Relaxed point defects in CaZrO3 (Pnma)

Each is one defect in a periodic cell, named by the atoms that it adds and removes. Nearby atoms may have rearranged, and its site needn't be the most stable one. Unless it was free, the lattice is the bulk crystal's, which may come from another functional.

Zr in place of one O atom (Ca16O47Zr17, charge +4), loosely relaxed in r2SCAN:
80
Lattice="0 0 11.1569 -5.7707 -8.0132 5.5785 5.7707 -8.0132 5.5785" pbc="T T T"
Ca -0.357 -2.002 2.849
O 1.102 -3.536 3.859
O -1.774 -3.586 4.543
O -0.112 -6.01 5.159
Zr -0.019 -3.919 5.503
Ca 3.259 -6.011 5.649
Ca -2.591 -6.009 5.657
O 0.205 -1.996 6.189
O 1.83 -7.74 6.57
O 1.83 -4.281 6.571
O -4.078 -7.533 6.685
O 4.629 -7.614 7.267
O -1.173 -7.388 7.39
O -1.171 -4.629 7.39
Ca 0.86 -6.011 7.511
O -2.596 -10.051 7.709
O 3.125 -10.047 7.805
Zr -3.105 -8.238 8.279
Zr 2.849 -12.013 8.416
Ca -0.248 -10.028 8.438
Zr 2.912 -8.074 8.389
Ca -0.251 -1.998 8.441
O 2.717 -6.011 8.804
Zr -1.284 -6.008 8.977
O 1.156 -11.549 9.509
O -4.648 -8.495 9.489
O 1.175 -8.484 9.506
O 1.177 -3.538 9.506
O -1.732 -11.468 10.029
O -1.776 -7.97 9.959
O -1.771 -4.041 9.956
O 4.039 -8.472 10.058
O -0.276 -14.023 10.56
O -0.101 -6.009 10.634
Ca 2.548 -9.976 11.024
Zr -0.042 -12.01 11.138
Ca -3.215 -10.024 11.161
Zr 0.032 -8.036 11.229
Zr 5.72 -7.988 11.202
Ca 3.107 -6.009 11.16
Zr 0.032 -3.984 11.23
Ca -2.665 -6.011 11.575
O 0.203 -10.006 11.756
O 0.202 -2.013 11.755
O 1.694 -12.499 12.262
O -4.104 -7.594 12.324
O 1.712 -7.548 12.285
O 1.714 -4.468 12.285
O -1.142 -12.421 12.846
O -1.186 -7.567 12.856
O 4.58 -7.53 12.854
O -1.184 -4.455 12.857
O 3.174 -9.981 13.287
O -2.645 -9.988 13.383
Ca 0.181 -14.025 13.859
Zr 2.664 -11.795 13.858
Ca 0.263 -6.013 13.929
Zr -2.858 -11.961 13.967
Ca -0.357 -10.015 14.005
Zr -2.924 -8.022 13.996
Zr 2.89 -7.968 13.964
Zr 2.89 -4.051 13.965
O -3.103 -6.011 14.515
O 2.633 -6.009 14.59
O 1.1 -8.479 15.014
O 1.123 -11.535 15.068
O -4.617 -8.488 15.086
O -1.731 -11.564 15.636
O 4.036 -8.56 15.609
O -1.776 -8.435 15.702
O -0.249 -14.023 16.137
Ca -3.222 -10.062 16.603
Ca 2.557 -10.011 16.739
Zr -0.019 -8.101 16.659
Zr 5.729 -8.023 16.716
Zr -0.05 -12.045 16.78
O 0.205 -10.023 17.344
O 1.667 -12.439 17.902
O -1.189 -12.498 18.435
Ca 0.278 -14.023 19.464

Zr in place of one O atom (Ca16O47Zr17, charge +6), loosely relaxed in r2SCAN:
80
Lattice="0 0 11.1569 -5.7707 -8.0132 5.5785 5.7707 -8.0132 5.5785" pbc="T T T"
Ca -0.35 -1.999 2.855
O 1.091 -3.599 3.838
O -1.775 -3.584 4.555
O -0.165 -6.01 5.213
Zr -0.014 -3.928 5.492
Ca -2.616 -6.009 5.631
Ca 3.259 -6.01 5.701
O 0.197 -2.002 6.138
O 1.796 -7.728 6.58
O 1.796 -4.293 6.581
O -4.111 -7.457 6.805
O 4.579 -7.639 7.235
O -1.25 -7.385 7.462
Ca 0.822 -6.01 7.533
O -1.25 -4.633 7.462
O -2.586 -10.104 7.651
O 3.125 -10.046 7.821
Zr -3.069 -8.338 8.228
Zr 2.879 -12.006 8.431
Ca -0.152 -10.182 8.368
Zr 2.877 -8.073 8.387
Ca -0.152 -1.838 8.368
O 2.732 -6.011 8.76
Zr -1.267 -6.008 9.101
O -4.605 -8.558 9.489
O 1.114 -8.538 9.474
O 1.115 -3.484 9.474
O 1.211 -11.591 9.573
O -1.697 -11.411 10.004
O -2.053 -7.616 10.017
O -2.052 -4.402 10.016
O 4.024 -8.405 10.055
O 0.214 -6.011 10.32
O -0.27 -14.023 10.597
Ca 2.575 -9.951 10.974
Ca 3.149 -6.008 11.128
Zr -0.043 -11.999 11.152
Ca -3.237 -10.026 11.19
Zr 5.745 -7.984 11.163
Zr 0.102 -8.023 11.258
Zr 0.102 -3.997 11.256
Ca -2.753 -6.009 11.723
O 0.245 -9.983 11.767
O 0.244 -2.037 11.766
O 1.714 -7.511 12.279
O 1.713 -4.508 12.28
O 1.659 -12.577 12.384
O -4.148 -7.658 12.388
O -1.193 -12.395 12.812
O -1.174 -7.539 12.803
O 4.585 -7.524 12.836
O -1.172 -4.482 12.804
O 3.187 -9.927 13.229
O -2.646 -9.987 13.4
Ca 0.065 -14.023 13.803
Zr 2.702 -11.693 13.806
Zr -2.894 -11.961 13.966
Ca -0.35 -10.018 14.013
Zr -2.893 -8.028 14.011
Zr 2.917 -7.941 13.976
Ca 0.26 -6.012 13.988
Zr 2.918 -4.078 13.976
O -3.05 -6.01 14.455
O 2.667 -6.009 14.625
O 1.09 -8.42 14.996
O 1.166 -11.474 15.067
O -4.56 -8.443 15.153
O -1.746 -11.628 15.632
O 4.072 -8.62 15.583
O -1.775 -8.435 15.713
O -0.115 -14.023 16.098
Ca -3.196 -10.084 16.552
Zr -0.014 -8.093 16.65
Zr -0.026 -12.048 16.74
Zr 5.727 -8.033 16.731
Ca 2.534 -10.009 16.768
O 0.196 -10.018 17.295
O 1.622 -12.374 17.967
O -1.186 -12.508 18.414
Ca 0.281 -14.023 19.477

Zr in place of one O atom (Ca16O47Zr17, charge -2), loosely relaxed in r2SCAN:
80
Lattice="0 0 11.1569 -5.7707 -8.0132 5.5785 5.7707 -8.0132 5.5785" pbc="T T T"
Ca -0.292 -2.007 2.881
O 1.243 -3.391 3.988
O -1.741 -3.559 4.529
O -0.223 -5.988 4.931
Zr -0.02 -3.968 5.523
Zr 0.009 -7.958 5.582
Ca -2.553 -5.979 5.597
Ca 3.2 -5.915 5.623
O 0.198 -1.962 6.165
O -4.031 -7.585 6.644
O 1.819 -7.545 6.605
O 1.73 -4.436 6.643
O -1.105 -4.5 7.212
O 4.631 -7.529 7.252
O -1.112 -7.441 7.258
O -2.619 -10.017 7.685
O 3.118 -9.965 7.902
Zr -2.828 -8.022 8.257
Zr 2.906 -7.942 8.342
Ca 0.256 -5.882 8.414
Zr 2.81 -3.982 8.353
Ca -0.278 -10.065 8.522
Ca -0.273 -2.024 8.458
O -3.023 -6.026 8.95
O 2.617 -5.99 8.98
O 1.065 -3.634 9.442
O 1.208 -8.485 9.462
O -4.496 -8.4 9.516
O 1.211 -11.541 9.56
O -1.78 -3.418 9.815
O -1.707 -11.587 10.034
O -1.611 -8.622 9.972
O 4.1 -8.358 10.019
O -0.244 -14.029 10.55
O -0.227 -6.07 10.676
Ca 2.624 -9.998 10.849
Zr 0.004 -12.014 11.131
Ca -3.21 -10.094 11.058
Ca -2.39 -6.843 11.092
Zr -0.003 -16.017 11.154
Zr 0.124 -8.085 11.165
Ca 3.176 -5.904 11.234
Zr -0.397 -4.055 11.278
O 0.048 -1.989 11.729
O 0.339 -10.051 11.81
O 1.75 -7.465 12.244
O 1.686 -4.373 12.235
O 1.668 -12.617 12.258
O -4.095 -7.64 12.387
O -1.192 -12.476 12.828
O 4.587 -7.474 12.793
O -1.109 -7.747 12.891
O 3.111 -9.925 13.15
O -2.689 -10.02 13.336
O -0.794 -4.263 13.297
Zr 2.925 -11.879 13.667
Ca 0.336 -13.993 13.838
Ca 0.32 -6.12 13.846
Zr -2.809 -4.039 13.768
Zr 2.903 -7.977 13.896
Zr 2.799 -3.991 13.897
Ca -0.37 -9.974 14.001
Zr -2.884 -8.028 14.03
O -3.062 -6.039 14.529
O 2.586 -5.999 14.552
O 1.145 -8.455 15.013
O -4.59 -8.546 15.106
O 4.093 -8.412 15.526
O -1.795 -11.511 15.577
O -1.734 -8.5 15.703
O -0.069 -13.913 16.154
Zr 2.207 -12.715 16.265
Ca -3.405 -10.178 16.645
Zr 0.03 -15.957 16.725
Ca 2.647 -9.758 16.738
Zr -0.185 -11.798 16.861
O 0.253 -9.88 17.447
O 1.322 -12.508 18.184
O -1.319 -12.573 18.449
Ca 0.258 -13.999 19.449

Zr in place of one O atom (Ca16O47Zr17, charge -4), loosely relaxed in r2SCAN:
80
Lattice="0 0 11.1569 -5.7707 -8.0132 5.5785 5.7707 -8.0132 5.5785" pbc="T T T"
Ca -0.293 -2.002 2.905
O 1.271 -3.376 4.005
O -1.727 -3.552 4.505
O -0.216 -5.99 4.923
Zr -0.041 -3.978 5.533
Zr -0.003 -7.97 5.589
Ca -2.537 -5.969 5.628
Ca 3.193 -5.922 5.621
O 0.208 -1.975 6.178
O 1.815 -7.56 6.61
O -4.041 -7.56 6.677
O 1.706 -4.464 6.659
O -1.178 -4.484 7.163
O 4.621 -7.534 7.268
O -1.118 -7.425 7.277
O -2.65 -9.989 7.698
O 3.11 -9.969 7.935
Zr -2.827 -8 8.288
Zr 2.889 -7.951 8.371
Ca 0.194 -5.804 8.425
Zr 2.819 -3.993 8.352
Ca -0.286 -10.129 8.457
Ca -0.278 -2.046 8.455
O -3.003 -5.989 9.014
O 2.59 -5.996 9.003
O 1.194 -8.54 9.444
O 1.104 -3.622 9.45
O 1.181 -11.596 9.499
O -4.493 -8.379 9.558
O -1.626 -3.448 9.727
O -1.712 -11.596 10.025
O -1.613 -8.642 9.97
O 4.07 -8.422 10.044
O -0.269 -14.048 10.515
O -0.206 -6.099 10.682
Ca 2.591 -10.062 10.823
Ca -3.206 -10.109 11.046
Zr 0.024 -12.05 11.124
Ca -2.4 -6.872 11.125
Zr 0.004 -16.016 11.165
Zr 0.131 -8.098 11.15
Ca 3.19 -5.897 11.257
Zr -0.379 -4.067 11.319
O 0.335 -10.084 11.8
O 0.078 -1.969 11.76
O 1.664 -12.662 12.197
O 1.711 -4.374 12.226
O 1.749 -7.467 12.254
O -4.145 -7.575 12.409
O -1.238 -12.515 12.781
O 4.587 -7.465 12.847
O -1.117 -7.78 12.893
O 3.112 -9.895 13.126
O -2.717 -10.017 13.318
O -0.697 -4.232 13.368
Zr 2.793 -11.82 13.731
Zr -2.735 -4.082 13.706
Ca 0.327 -6.154 13.846
Ca 0.33 -13.96 13.89
Zr 2.9 -7.993 13.907
Zr 2.818 -3.988 13.891
Ca -0.381 -9.981 13.998
Zr -2.905 -8.016 14.035
O 2.596 -5.987 14.54
O -3.082 -6.039 14.56
O 1.12 -8.404 15.001
O -4.588 -8.573 15.125
O -1.781 -11.462 15.538
O 4.075 -8.42 15.559
O -1.762 -8.471 15.714
O -0.287 -14.005 16.151
Zr 2.488 -12.551 16.3
Ca -3.384 -10.18 16.647
Zr -0.069 -11.858 16.7
Zr -0.016 -15.966 16.752
Ca 2.645 -9.698 16.811
O 0.231 -9.892 17.386
O 1.355 -12.485 18.082
O -1.288 -12.475 18.405
Ca 0.273 -13.927 19.417

Zr in place of one O atom (Ca16O47Zr17, charge +3, atomic moments summing to 0.8 μB), loosely relaxed in r2SCAN:
80
Lattice="0 0 11.1569 -5.7707 -8.0132 5.5785 5.7707 -8.0132 5.5785" pbc="T T T"
Ca -0.351 -2.029 2.85
O 1.119 -3.538 3.87
O -1.766 -3.566 4.534
O -0.123 -6.009 5.13
Zr -0.018 -3.931 5.523
Ca -2.591 -6.011 5.646
Ca 3.246 -6.011 5.627
O 0.223 -1.999 6.203
O 1.823 -7.7 6.594
O 1.826 -4.317 6.593
O -4.074 -7.529 6.68
O 4.634 -7.596 7.269
O -1.159 -7.416 7.339
O -1.153 -4.596 7.339
Ca 0.82 -6.008 7.61
O -2.578 -10.076 7.687
O 3.129 -10.035 7.798
Zr -3.102 -8.249 8.294
Zr 2.847 -11.997 8.421
Zr 2.927 -8.061 8.388
Ca -0.276 -9.99 8.461
Ca -0.277 -2.036 8.46
Zr -1.411 -6.01 8.923
O 2.716 -6.01 8.85
O 1.152 -11.532 9.506
O -4.666 -8.507 9.485
O 1.196 -8.474 9.514
O 1.197 -3.549 9.513
O -1.734 -11.513 10.032
O -1.736 -8.218 9.953
O -1.736 -3.807 9.953
O 4.049 -8.473 10.059
O -0.265 -14.024 10.555
O -0.289 -6.01 10.675
Ca 2.546 -9.959 11.027
Zr -0.033 -12.013 11.144
Ca -3.192 -10.032 11.145
Zr 0.001 -8.039 11.195
Zr 5.733 -7.997 11.203
Ca 3.142 -6.009 11.192
Zr 0.001 -3.982 11.195
Ca -2.643 -6.009 11.613
O 0.206 -10.012 11.763
O 0.205 -2.009 11.761
O 1.697 -12.509 12.259
O -4.094 -7.591 12.324
O 1.702 -7.54 12.273
O 1.702 -4.479 12.273
O -1.135 -12.439 12.849
O 4.577 -7.509 12.838
O -1.184 -7.589 12.873
O -1.182 -4.431 12.875
O 3.194 -9.957 13.265
O -2.641 -9.998 13.376
Ca 0.213 -14.027 13.865
Zr 2.667 -11.785 13.872
Zr 2.884 -7.973 13.946
Ca 0.268 -6.013 13.907
Zr 2.882 -4.048 13.946
Zr -2.842 -11.972 13.967
Ca -0.351 -9.987 14.008
Zr -2.925 -8.036 14
O -3.102 -6.01 14.502
O 2.632 -6.01 14.57
O 1.115 -8.476 15.026
O 1.108 -11.519 15.066
O -4.621 -8.504 15.082
O -1.721 -11.557 15.637
O 4.034 -8.52 15.611
O -1.768 -8.449 15.694
O -0.233 -14.022 16.139
Ca -3.225 -10.075 16.606
Ca 2.578 -10.006 16.723
Zr -0.017 -8.088 16.681
Zr 5.737 -8.021 16.72
Zr -0.038 -12.035 16.78
O 0.222 -10.018 17.36
O 1.677 -12.438 17.903
O -1.192 -12.519 18.418
Ca 0.275 -14.022 19.459

Zr in place of one O atom (Ca16O47Zr17, charge +1, atomic moments summing to 0.7 μB), loosely relaxed in r2SCAN:
80
Lattice="0 0 11.1569 -5.7707 -8.0132 5.5785 5.7707 -8.0132 5.5785" pbc="T T T"
Ca -0.338 -2.029 2.842
O 1.13 -3.525 3.874
O -1.771 -3.543 4.536
O -0.143 -6.009 5.08
Zr -0.024 -3.936 5.539
Ca 3.224 -6.007 5.603
Ca -2.567 -6.013 5.68
O 0.236 -1.992 6.193
O 1.828 -7.677 6.59
O -4.064 -7.547 6.625
O 1.828 -4.339 6.59
O 4.638 -7.58 7.274
O -1.107 -7.479 7.314
O -1.106 -4.54 7.313
Ca 0.754 -6.008 7.643
O -2.565 -10.072 7.708
O 3.122 -10.024 7.783
Zr -3.075 -8.159 8.292
Zr 2.848 -11.986 8.428
Zr 2.923 -8.049 8.379
Ca -0.307 -9.953 8.456
Ca -0.306 -2.067 8.454
O 2.685 -6.009 8.882
Zr -1.429 -6.011 8.995
O 1.131 -11.523 9.487
O -4.679 -8.474 9.47
O 1.214 -8.491 9.514
O 1.214 -3.527 9.514
O -1.744 -11.536 10.042
O -1.719 -8.329 9.975
O -1.723 -3.7 9.976
O 4.044 -8.475 10.057
O -0.276 -14.024 10.539
O -0.304 -6.011 10.864
Zr -0.032 -12.014 11.141
Ca -3.183 -10.024 11.112
Ca 2.542 -9.953 11.062
Zr -0.018 -8.045 11.161
Zr 5.739 -7.998 11.188
Ca 3.145 -6.011 11.215
Zr -0.017 -3.977 11.16
Ca -2.65 -6.007 11.632
O 0.21 -10.029 11.77
O 0.207 -1.992 11.767
O 1.704 -12.5 12.208
O -4.101 -7.591 12.332
O 1.724 -7.577 12.257
O 1.723 -4.444 12.256
O 4.582 -7.505 12.831
O -1.134 -12.453 12.853
O -1.179 -7.637 12.906
O -1.179 -4.381 12.905
O 3.208 -9.963 13.285
O -2.648 -10.007 13.361
Ca 0.227 -14.024 13.88
Zr 2.695 -11.874 13.868
Zr 2.88 -7.998 13.933
Ca 0.277 -6.01 13.852
Zr 2.88 -4.023 13.932
Zr -2.848 -11.981 13.958
Ca -0.339 -9.991 14
Zr -2.923 -8.046 14.005
O -3.106 -6.009 14.521
O 2.62 -6.011 14.542
O 1.128 -8.494 15.03
O 1.095 -11.556 15.051
O -4.642 -8.508 15.061
O -1.726 -11.552 15.636
O 4.026 -8.503 15.619
O -1.771 -8.472 15.693
O -0.261 -14.022 16.137
Ca -3.231 -10.073 16.643
Ca 2.587 -10.015 16.691
Zr -0.023 -8.083 16.696
Zr 5.738 -8.02 16.718
Zr -0.032 -12.033 16.767
O 0.235 -10.025 17.351
O 1.669 -12.437 17.911
O -1.19 -12.529 18.408
Ca 0.277 -14.023 19.452

Zr in place of one O atom (Ca16O47Zr17, charge +5, atomic moments summing to 0.5 μB), loosely relaxed in r2SCAN:
80
Lattice="0 0 11.1569 -5.7707 -8.0132 5.5785 5.7707 -8.0132 5.5785" pbc="T T T"
Ca -0.35 -1.987 2.85
O 1.1 -3.554 3.855
O -1.782 -3.587 4.554
O -0.134 -6.01 5.183
Zr -0.019 -3.922 5.494
Ca -2.597 -6.009 5.636
Ca 3.262 -6.011 5.678
O 0.204 -1.996 6.16
O 1.808 -7.732 6.576
O 1.808 -4.289 6.577
O -4.089 -7.502 6.732
O 4.603 -7.616 7.252
O -1.208 -7.384 7.431
O -1.206 -4.632 7.431
Ca 0.831 -6.011 7.515
O -2.591 -10.065 7.689
O 3.125 -10.044 7.808
Zr -3.072 -8.273 8.253
Zr 2.863 -12.005 8.426
Ca -0.196 -10.111 8.398
Zr 2.893 -8.068 8.391
Ca -0.198 -1.914 8.401
O 2.701 -6.011 8.788
Zr -1.321 -6.008 9.047
O 1.179 -11.571 9.535
O -4.619 -8.496 9.483
O 1.144 -8.516 9.49
O 1.145 -3.507 9.489
O -1.717 -11.444 10.017
O -1.874 -7.812 10.01
O -1.87 -4.202 10.007
O 4.035 -8.453 10.05
O 0.054 -6.01 10.497
O -0.275 -14.023 10.571
Ca 2.554 -9.96 11.002
Zr -0.042 -12.004 11.146
Ca 3.112 -6.008 11.147
Ca -3.224 -10.026 11.173
Zr 0.053 -8.027 11.237
Zr 5.733 -7.98 11.179
Zr 0.053 -3.992 11.237
Ca -2.678 -6.01 11.674
O 0.215 -9.996 11.759
O 0.213 -2.023 11.758
O 1.682 -12.533 12.311
O 1.709 -7.541 12.286
O 1.712 -4.475 12.286
O -4.123 -7.618 12.35
O -1.168 -12.419 12.83
O -1.179 -7.554 12.84
O 4.579 -7.53 12.844
O -1.177 -4.469 12.841
O 3.181 -9.967 13.266
O -2.645 -9.991 13.386
Ca 0.145 -14.025 13.831
Zr 2.698 -11.758 13.83
Ca 0.258 -6.013 13.948
Zr -2.877 -11.967 13.969
Ca -0.35 -10.03 14.007
Zr -2.91 -8.03 14.006
Zr 2.9 -7.958 13.968
Zr 2.9 -4.061 13.968
O -3.075 -6.011 14.473
O 2.643 -6.009 14.605
O 1.097 -8.462 15.01
O 1.153 -11.534 15.061
O -4.593 -8.466 15.114
O -1.735 -11.582 15.628
O 4.051 -8.585 15.596
O -1.783 -8.433 15.713
O -0.216 -14.023 16.115
Ca -3.216 -10.077 16.581
Zr -0.018 -8.098 16.65
Zr 5.728 -8.029 16.724
Zr -0.037 -12.052 16.756
Ca 2.547 -10.008 16.752
O 0.204 -10.023 17.316
O 1.648 -12.415 17.929
O -1.19 -12.499 18.424
Ca 0.286 -14.023 19.464

Zr in place of one O atom (Ca16O47Zr17, charge -1, atomic moments summing to 0.7 μB), relaxed in r2SCAN:
80
Lattice="0 0 11.1569 -5.7707 -8.0132 5.5785 5.7707 -8.0132 5.5785" pbc="T T T"
Ca -0.278 -2.01 2.865
O 1.244 -3.403 3.992
O -1.744 -3.573 4.531
O -0.233 -5.984 4.93
Zr -0.016 -3.972 5.536
Zr -0.002 -7.944 5.573
Ca -2.568 -5.986 5.596
Ca 3.199 -5.931 5.621
O 0.203 -1.964 6.173
O 1.806 -7.56 6.611
O 1.729 -4.448 6.642
O -4.037 -7.59 6.652
O 4.629 -7.524 7.241
O -1.105 -4.497 7.238
O -1.125 -7.447 7.253
O -2.61 -10.018 7.694
O 3.128 -9.981 7.863
Zr -2.836 -8.024 8.266
Zr 2.918 -7.952 8.335
Zr 2.807 -3.992 8.346
Ca 0.264 -5.913 8.402
Ca -0.256 -10.056 8.525
Ca -0.277 -2.026 8.468
O -3.037 -6.024 8.976
O 2.626 -6 8.97
O 1.224 -8.492 9.471
O -4.492 -8.414 9.528
O 1.055 -3.654 9.455
O 1.235 -11.541 9.572
O -1.796 -3.416 9.855
O -1.694 -11.58 10.014
O -1.604 -8.598 9.987
O 4.113 -8.366 10.008
O -0.235 -14.025 10.535
O -0.221 -6.08 10.674
Ca 2.635 -10.002 10.864
Zr -0.006 -16.01 11.145
Zr 0.007 -12.022 11.128
Ca -3.197 -10.092 11.055
Ca -2.386 -6.821 11.122
Zr 0.148 -8.1 11.172
Ca 3.154 -5.92 11.228
Zr -0.363 -4.063 11.264
O 0.058 -1.994 11.709
O 0.341 -10.052 11.81
O 1.755 -7.469 12.246
O 1.68 -4.372 12.23
O 1.669 -12.614 12.264
O -4.089 -7.614 12.379
O -1.195 -12.47 12.821
O 4.587 -7.478 12.79
O -1.114 -7.753 12.877
O 3.112 -9.924 13.164
O -2.695 -10.024 13.34
O -0.788 -4.237 13.28
Zr 2.916 -11.868 13.667
Ca 0.33 -13.989 13.839
Ca 0.308 -6.114 13.843
Zr -2.801 -4.052 13.794
Zr 2.907 -7.97 13.909
Zr 2.799 -3.995 13.899
Ca -0.362 -9.98 14.004
Zr -2.898 -8.041 14.03
O -3.061 -6.032 14.516
O 2.577 -5.996 14.55
O 1.145 -8.45 15.017
O -4.593 -8.547 15.1
O 4.075 -8.411 15.547
O -1.816 -11.512 15.579
O -1.737 -8.496 15.687
O -0.001 -13.897 16.171
Zr 2.186 -12.706 16.258
Ca -3.4 -10.16 16.648
Zr 0.024 -15.971 16.734
Ca 2.614 -9.762 16.726
Zr -0.238 -11.777 16.872
O 0.239 -9.882 17.418
O 1.316 -12.389 18.188
O -1.33 -12.61 18.427
Ca 0.273 -13.987 19.426

Zr in place of one O atom (Ca16O47Zr17, charge -3, atomic moments summing to 0.6 μB), loosely relaxed in r2SCAN:
80
Lattice="0 0 11.1569 -5.7707 -8.0132 5.5785 5.7707 -8.0132 5.5785" pbc="T T T"
Ca -0.292 -2.002 2.893
O 1.258 -3.379 3.997
O -1.73 -3.548 4.519
O -0.22 -5.985 4.925
Zr -0.032 -3.973 5.527
Zr 0.006 -7.959 5.584
Ca -2.544 -5.974 5.614
Ca 3.197 -5.918 5.62
O 0.208 -1.967 6.179
O 1.82 -7.552 6.606
O 1.718 -4.451 6.649
O -4.036 -7.575 6.662
O -1.145 -4.482 7.189
O 4.631 -7.534 7.263
O -1.118 -7.424 7.265
O -2.642 -10.002 7.689
O 3.118 -9.961 7.926
Zr -2.825 -8.015 8.27
Zr 2.814 -3.986 8.348
Zr 2.897 -7.944 8.355
Ca 0.221 -5.835 8.423
Ca -0.281 -10.114 8.485
Ca -0.279 -2.047 8.463
O -3.02 -6.009 8.984
O 2.605 -5.991 8.994
O 1.085 -3.635 9.441
O 1.195 -11.574 9.54
O 1.2 -8.515 9.451
O -4.491 -8.388 9.544
O -1.702 -3.439 9.777
O -1.709 -11.599 10.029
O -1.606 -8.643 9.963
O 4.085 -8.38 10.036
O -0.259 -14.043 10.525
O -0.22 -6.095 10.68
Ca 2.607 -10.031 10.83
Ca -3.203 -10.109 11.047
Zr 0.014 -12.038 11.129
Ca -2.396 -6.874 11.101
Zr 0 -16.017 11.157
Zr 0.129 -8.099 11.153
Ca 3.194 -5.91 11.247
Zr -0.385 -4.063 11.295
O 0.063 -1.98 11.744
O 0.339 -10.072 11.806
O 1.666 -12.649 12.23
O 1.749 -7.471 12.245
O 1.706 -4.378 12.224
O -4.124 -7.594 12.407
O -1.215 -12.504 12.806
O 4.584 -7.461 12.822
O -1.116 -7.768 12.888
O 3.11 -9.909 13.138
O -2.711 -10.019 13.32
O -0.742 -4.248 13.33
Zr 2.855 -11.848 13.701
Zr -2.762 -4.06 13.744
Ca 0.322 -6.143 13.844
Ca 0.329 -13.984 13.872
Zr 2.902 -7.985 13.904
Zr 2.802 -3.991 13.891
Ca -0.387 -9.965 13.994
Zr -2.897 -8.023 14.035
O 2.59 -5.992 14.543
O -3.08 -6.044 14.552
O 1.125 -8.425 15
O -4.588 -8.57 15.118
O -1.78 -11.473 15.545
O 4.082 -8.419 15.543
O -1.751 -8.479 15.71
O -0.173 -13.958 16.166
Zr 2.348 -12.634 16.289
Ca -3.397 -10.184 16.643
Zr 0.009 -15.966 16.746
Zr -0.126 -11.827 16.777
Ca 2.65 -9.727 16.783
O 0.233 -9.881 17.412
O 1.341 -12.452 18.138
O -1.301 -12.505 18.426
Ca 0.272 -13.946 19.424
